Relaxed surfaces of Na2MnLiF5 (Ima2)

Miller indices refer to the conventional cell with roughly a = 14.3 Å, b = 5.6 Å, c = 5.6 Å. A slab's termination, or an adsorbate's site, needn't be the most stable one. Unless it was free, the lattice is the bulk crystal's, which may come from another functional.

A (100) slab (20 F, 4 Li, 4 Mn and 8 Na atoms), relaxed in r2SCAN+U with the first 16 atoms held:
36
Lattice="5.5395 0 0 0 5.6243 0 0 0 27.5622" pbc="T T F"
Na 2.915 0.068 11.412
F 2.034 2.316 11.42
Na 5.395 2.88 11.412
F 0.736 5.128 11.42
F 4.39 1.495 12.994
Li 2.938 2.724 12.994
F 3.919 4.307 12.994
Li 5.371 5.537 12.994
Na 2.915 0.068 14.576
F 2.034 2.316 14.568
Na 5.395 2.88 14.576
F 0.736 5.128 14.568
F 4.26 1.338 15.924
F 4.049 4.151 15.924
Mn 2.77 2.655 16.573
Mn 0 5.467 16.573
F 3.458 2.299 7.501
F 4.852 5.11 7.5
Na 2.813 0.177 7.559
Na 5.498 2.989 7.559
F 1.197 1.448 8.701
F 1.573 4.261 8.701
Mn 2.747 2.695 9.417
Mn 0.023 5.507 9.417
F 4.228 1.333 10.067
F 4.082 4.145 10.067
F 1.299 1.318 17.212
F 1.471 4.131 17.212
Na 2.654 0.077 18.616
F 3.511 2.311 18.593
Na 0.116 2.89 18.618
F 4.8 5.125 18.594
Li 2.41 2.714 19.978
Li 0.366 5.527 19.979
F 1.166 1.458 20.051
F 1.608 4.268 20.051

A (010) slab (40 F, 8 Li, 8 Mn and 16 Na atoms), relaxed in r2SCAN+U with the first 30 atoms held:
72
Lattice="5.6243 0 0 0 14.3163 0 0 0 25.6875" pbc="T T F"
F 5.128 2.005 10.723
F 5.128 5.153 10.723
Na 2.88 9.155 11.314
Li 5.537 10.737 11.29
Na 2.88 12.319 11.314
Mn 5.467 0 11.459
Mn 5.467 7.158 11.459
Na 2.88 1.997 11.604
Li 5.537 3.579 11.628
Na 2.88 5.161 11.604
F 5.128 9.163 12.195
F 5.128 12.311 12.195
F 1.495 3.579 12.608
F 1.338 0.649 12.738
F 1.338 6.509 12.738
F 4.151 0.649 12.949
F 4.151 6.509 12.949
F 4.307 3.579 13.079
F 2.316 9.163 13.492
F 2.316 12.311 13.492
Na 0.068 1.997 14.084
Li 2.724 3.579 14.06
Na 0.068 5.161 14.084
Mn 2.655 0 14.229
Mn 2.655 7.158 14.229
Na 0.068 9.155 14.373
Li 2.724 10.737 14.397
Na 0.068 12.319 14.373
F 2.316 2.005 14.965
F 2.316 5.153 14.965
F 4.638 7.209 7.678
F 4.638 14.273 7.675
F 4.785 3.581 7.909
Li 3.061 3.579 8.134
F 2.178 9.126 8.066
F 2.174 12.35 8.065
Mn 2.802 7.232 8.496
Mn 2.803 14.242 8.495
Na 0.031 1.739 8.559
F 2.32 1.937 8.626
F 2.318 5.221 8.621
Na 0.03 5.424 8.56
Na 5.594 8.958 8.705
Na 5.59 12.524 8.71
Li 2.639 10.739 8.835
F 4.372 10.737 9.695
F 1.16 7.449 9.902
F 1.169 14.024 9.908
F 3.877 7.622 10.22
F 3.888 13.84 10.21
F 1.566 10.737 10.445
F 4.378 10.737 15.242
F 1.076 7.635 15.477
F 1.065 13.852 15.467
F 3.981 7.45 15.779
F 3.972 14.025 15.786
F 1.56 10.737 15.992
Li 5.451 10.736 16.852
Na 2.778 8.95 16.978
Na 2.781 12.516 16.982
Na 2.842 1.734 17.128
F 5.131 1.937 17.067
F 5.132 5.221 17.061
Na 2.843 5.419 17.129
Mn 5.615 7.232 17.193
Mn 5.614 14.243 17.191
Li 0.249 3.579 17.553
F 4.987 9.124 17.623
F 4.991 12.348 17.622
F 1.973 3.577 17.778
F 1.826 7.202 18.013
F 1.825 14.266 18.009

A (100) slab (20 F, 4 Li, 4 Mn and 8 Na atoms), relaxed in r2SCAN+U with the first 14 atoms held:
36
Lattice="5.5395 0 0 0 5.6243 0 0 0 27.7882" pbc="T T F"
F 4.39 1.495 11.638
Li 2.938 2.724 11.638
F 3.919 4.307 11.638
Li 5.371 5.537 11.638
Na 2.915 0.068 13.22
F 2.034 2.316 13.212
Na 5.395 2.88 13.22
F 0.736 5.128 13.212
F 4.26 1.338 14.568
F 4.049 4.151 14.568
Mn 2.77 2.655 15.217
Mn 0 5.467 15.217
F 1.279 1.338 15.866
F 1.491 4.151 15.866
F 1.759 0.787 7.659
F 1.014 3.599 7.66
Mn 2.661 2.54 8.166
Mn 0.112 5.353 8.166
F 4.375 1.316 8.569
F 3.937 4.129 8.568
Na 2.919 0.034 9.957
Na 5.392 2.846 9.957
F 2.034 2.229 10.124
F 0.738 5.042 10.125
Na 2.71 0.068 17.149
F 3.437 2.326 17.225
Na 0.061 2.88 17.15
F 4.873 5.138 17.225
F 0.924 1.718 18.847
Li 2.495 2.781 18.823
F 1.845 4.53 18.845
Li 0.275 5.592 18.823
F 3.31 2.241 20.346
F 4.997 5.052 20.344
Na 2.955 0.103 20.35
Na 5.351 2.914 20.351

A (011) slab (30 F, 6 Li, 6 Mn and 12 Na atoms), relaxed in r2SCAN+U with the first 18 atoms held:
54
Lattice="7.8942 0 0 -3.9471 7.1581 0 0 0 25.0395" pbc="T T F"
F 0.056 0.649 11.357
Na 6.101 1.997 11.424
F 0.258 3.579 11.374
Na -1.793 5.161 11.424
F 0.056 6.509 11.357
Na 1.95 1.997 11.63
Na 1.95 5.161 11.63
F 4.17 2.005 12.58
F 4.17 5.153 12.58
Mn 3.895 0 13.343
Mn 7.842 0 13.343
Li 0.116 3.579 13.271
F 1.911 0.649 13.481
Li 3.826 3.579 13.511
F 1.911 6.509 13.481
F -0.81 2.005 13.629
F -0.81 5.153 13.629
F 1.931 3.579 13.683
F 3.967 0.531 7.392
F 3.967 6.628 7.391
F 3.886 3.58 7.536
Na 2.258 1.886 7.681
Na 2.259 5.272 7.68
Na 5.607 2.006 7.853
Na -2.287 5.154 7.853
F 0.166 2.081 8.514
F 0.167 5.078 8.515
Mn 7.828 0.087 9.379
Mn -0.066 7.073 9.379
F 5.823 0.623 9.539
Li 3.94 3.58 9.455
F -2.071 6.537 9.539
Li -0.175 3.58 9.557
F 5.801 3.58 9.644
F 3.131 1.955 9.729
F 3.131 5.205 9.728
F 4.107 0.571 15.289
F 4.176 3.581 15.275
F 4.105 6.591 15.29
Na 2.362 2.012 15.491
Na 2.362 5.148 15.491
Na 5.931 1.979 15.628
Na -1.965 5.184 15.627
F 0.482 1.958 16.699
F 0.483 5.206 16.701
F -1.789 3.582 17.151
Mn 4.074 0.02 17.321
Li -0.055 3.582 17.331
Mn -3.821 7.144 17.321
F 6.049 0.494 17.397
Li 4.304 3.582 17.35
F -1.846 6.671 17.394
F 3.512 1.955 17.562
F 3.513 5.209 17.562

A (411) slab (40 F, 8 Li, 8 Mn and 16 Na atoms), relaxed in r2SCAN+U with the first 29 atoms held:
72
Lattice="7.8942 0 0 3.8272 10.6557 0 0 0 25.395" pbc="T T F"
F 9.745 9.161 10.966
Na 10.048 6.855 11.237
Li 4.063 4.424 11.306
Na 5.898 6.702 11.376
Mn 3.835 9.699 11.354
Mn 7.782 9.699 11.354
Na 6.161 1.806 11.544
Li 7.773 4.246 11.467
F 5.879 4.119 11.582
Na 2.01 1.653 11.683
F 5.798 10.033 11.927
F 8.118 5.993 12.008
F 4.003 7.81 12.19
F 4.23 0.955 12.327
F 8.213 2.906 12.683
F 3.137 5.216 12.712
F 7.144 0.178 13.032
F 7.95 8.682 13.152
F 5.858 6.237 13.617
Na 6.161 3.931 13.888
Li 8.07 1.5 13.957
Na 2.01 3.778 14.027
Mn 3.895 6.775 14.005
Mn 7.842 6.775 14.005
Li 3.886 1.322 14.118
F 1.991 1.195 14.234
Na 6.101 9.538 14.196
Na 9.845 9.385 14.334
F 9.805 7.109 14.579
F 7.4 0.185 7.792
F 3.965 3.77 7.821
F 1.87 1.678 8.107
F 6.155 6.465 8.265
Na 5.552 10.123 8.591
Mn 7.794 1.936 8.672
Na 9.979 9.222 8.709
Mn 3.786 2.044 8.801
Na 2.255 4.768 8.873
F 9.475 6.94 8.883
Li 4.581 7.049 8.894
Li 7.69 7.048 8.935
Na 5.764 4.451 8.973
F 3.84 0.056 9.345
F 5.814 2.19 9.287
F 8.033 3.878 9.442
F 4.161 8.703 9.45
F 4.091 5.754 10.036
F 7.042 8.175 10.166
F 8.139 0.934 10.438
F 3.063 3.119 10.427
F 4.243 3.035 14.492
F 8.049 4.852 14.711
F 4.171 8.664 14.851
F 7.992 10.595 15.296
F 7.159 2.391 15.383
F 3.832 5.516 15.726
F 7.082 7.891 15.665
F 2.019 3.346 16.429
Li 8.129 9.152 16.365
Na 2.34 1.108 16.54
Mn 4.143 3.651 16.49
Mn 7.958 3.982 16.582
Li 3.902 9.101 16.738
F 9.854 9.153 16.682
Na 6.246 0.814 16.818
Na 10.246 6.855 16.942
F 0.474 0.187 16.95
F 5.992 4.312 17.098
Na 6.098 6.57 17.21
F 4.317 1.864 17.344
F 8.338 5.768 17.425
F 4.293 7.618 17.656

A (100) slab (40 F, 8 Li, 8 Mn and 16 Na atoms), relaxed in r2SCAN+U:
72
Lattice="5.6243 0 0 0 11.079 0 0 0 29.1363" pbc="T T F"
F 4.432 3.909 7.592
F 1.619 4.4 7.593
Li 2.869 3.176 7.698
Li 0.056 5.134 7.7
Na 0.198 2.589 8.734
Na 3.01 5.72 8.736
F 5.154 0.562 8.992
F 2.402 2.052 9.001
F 5.215 6.257 9.001
F 2.343 7.749 8.992
Na 0.187 8.334 9.245
Na 2.999 11.054 9.247
F 4.238 9.53 10.341
F 1.425 9.859 10.342
F 0.647 3.691 10.591
F 3.459 4.621 10.594
Mn 5.5 0.014 10.998
Mn 2.546 2.841 11.042
Mn 5.359 5.469 11.042
Mn 2.688 8.295 10.998
F 4.117 1.536 11.515
F 1.306 6.774 11.516
F 1.398 1.205 11.677
F 4.211 7.105 11.678
Na 0.043 2.66 12.902
Na 2.855 5.649 12.902
Na 2.922 0.127 12.984
F 2.256 3.492 13.038
F 5.068 4.817 13.039
Na 0.111 8.183 12.984
F 2.305 9.015 12.984
F 5.117 10.374 12.984
Li 5.577 0.194 14.568
F 1.576 1.06 14.568
F 4.361 1.657 14.568
Li 2.72 2.569 14.568
Li 5.532 5.741 14.568
F 1.549 6.653 14.568
F 4.389 7.249 14.568
Li 2.765 8.115 14.568
F 2.256 3.492 16.097
F 5.068 4.817 16.098
Na 2.923 0.127 16.152
Na 0.043 2.66 16.234
Na 2.855 5.649 16.234
Na 0.11 8.182 16.153
F 2.305 9.015 16.152
F 5.117 10.373 16.152
F 1.399 1.204 17.458
F 4.211 7.104 17.459
F 4.118 1.535 17.621
F 1.305 6.773 17.621
Mn 5.5 0.014 18.138
Mn 2.546 2.84 18.094
Mn 5.358 5.468 18.094
Mn 2.687 8.295 18.138
F 0.646 3.689 18.543
F 3.459 4.618 18.545
F 4.237 9.53 18.794
F 1.425 9.859 18.796
Na 0.186 8.334 19.889
Na 3 11.054 19.891
F 5.155 0.56 20.145
F 2.402 2.052 20.135
F 5.214 6.257 20.136
F 2.341 7.748 20.144
Na 0.198 2.589 20.401
Na 3.011 5.72 20.402
Li 2.868 3.176 21.437
Li 0.056 5.134 21.438
F 4.432 3.909 21.543
F 1.62 4.4 21.544
